Relaxed structures: P63/mmc Zr2InN(0001) on P-3m1 ZrSe2(0001)

4 cells of Zr2InN(0001) on 3 of ZrSe2(0001), with [2-1-10] along [1-100]; the film is strained by +0.1% and +0.1% in the plane and −0.1% along its normal. The learned potential PET-MAD placed the film on the substrate, for up to three pairs of terminations. DFT then relaxed up to 6 Å on each side of the interface, with the rest of the substrate held and the rest of the film rigid, and the same atoms of each slab alone.

The interface (8 In, 8 N, 24 Se and 28 Zr atoms), relaxed in r2SCAN+rVV10:
68
Lattice="0 6.5747 0 -5.6939 -3.2873 0 0 0 50.4" pbc="T T F"
Se -5.692 1.095 7.053
Se -1.897 1.095 7.053
Se -3.795 4.383 7.053
Zr -3.801 -0.009 8.616
Zr -1.903 3.279 8.616
Zr -0.005 6.566 8.616
Se -1.899 -1.095 10.173
Se -3.797 2.193 10.173
Se -0.002 2.193 10.173
Se -3.796 -2.192 13.192
Se -1.898 1.096 13.192
Se 0 4.383 13.192
Zr -3.796 0 14.759
Zr 0 0 14.759
Zr -1.898 3.287 14.759
Se -1.898 -1.096 16.327
Se -3.796 2.192 16.327
Se 0 2.192 16.327
Se -3.796 -2.192 19.384
Se -1.898 1.096 19.384
Se 0 4.383 19.384
Zr -3.796 0 20.952
Zr 0 0 20.952
Zr -1.898 3.287 20.952
Se -1.898 -1.096 22.519
Se -3.796 2.192 22.519
Se 0 2.192 22.519
Se -1.903 1.055 25.499
Se -3.737 4.405 25.495
Se -0.023 4.417 25.496
Zr -5.619 -3.224 27.023
Zr -3.868 0.03 27.04
Zr -1.874 3.209 27.032
Se -1.877 5.483 28.501
Se -3.796 2.192 28.84
Se -5.687 -1.093 28.864
Zr -4.717 0.541 30.959
Zr -1.904 2.222 30.954
Zr -4.764 3.806 30.952
Zr -1.895 5.478 31.083
N -3.804 -1.102 32.241
N -0.944 0.559 32.245
N -0.938 3.827 32.243
N -3.792 2.195 32.266
Zr -5.689 -1.094 33.463
Zr -2.845 0.565 33.482
Zr -5.678 2.191 33.483
Zr -2.851 3.833 33.484
In -4.739 -2.736 35.948
In -1.892 -1.092 35.948
In -4.739 0.552 35.948
In -1.892 2.195 35.948
Zr -5.69 -1.09 38.414
Zr -2.843 0.554 38.414
Zr -5.69 2.197 38.414
Zr -2.843 3.841 38.414
N -3.793 -1.091 39.682
N -0.946 0.553 39.682
N -3.793 2.196 39.682
N -0.946 3.84 39.682
Zr -4.744 -2.734 40.904
Zr -1.897 -1.091 40.904
Zr -4.744 0.553 40.904
Zr -1.897 2.197 40.904
In -5.684 -1.092 43.396
In -2.837 0.552 43.396
In -5.684 2.195 43.396
In -2.837 3.839 43.396

The strained slab of P63/mmc Zr2InN(0001) alone (8 In, 8 N and 16 Zr atoms), relaxed in r2SCAN+rVV10:
32
Lattice="0 6.5747 0 -5.6939 -3.2873 0 0 0 25.6" pbc="T T F"
Zr -4.742 0.548 6.617
Zr -1.895 2.191 6.617
Zr -4.742 3.835 6.617
Zr -1.895 5.479 6.617
N -3.789 -1.089 7.855
N -0.942 0.555 7.855
N -3.789 2.198 7.855
N -0.942 3.842 7.855
Zr -5.684 -1.084 9.076
Zr -2.837 0.559 9.076
Zr -5.684 2.203 9.076
Zr -2.837 3.847 9.076
In -4.737 -2.731 11.551
In -1.89 -1.087 11.551
In -4.737 0.557 11.551
In -1.89 2.2 11.551
Zr -5.688 -1.085 14.017
Zr -2.841 0.559 14.017
Zr -5.688 2.202 14.017
Zr -2.841 3.846 14.017
N -3.79 -1.086 15.285
N -0.944 0.558 15.285
N -3.79 2.201 15.285
N -0.944 3.845 15.285
Zr -4.741 -2.729 16.507
Zr -1.895 -1.086 16.507
Zr -4.741 0.558 16.507
Zr -1.895 2.201 16.507
In -5.681 -1.087 18.999
In -2.834 0.556 18.999
In -5.681 2.2 18.999
In -2.834 3.844 18.999
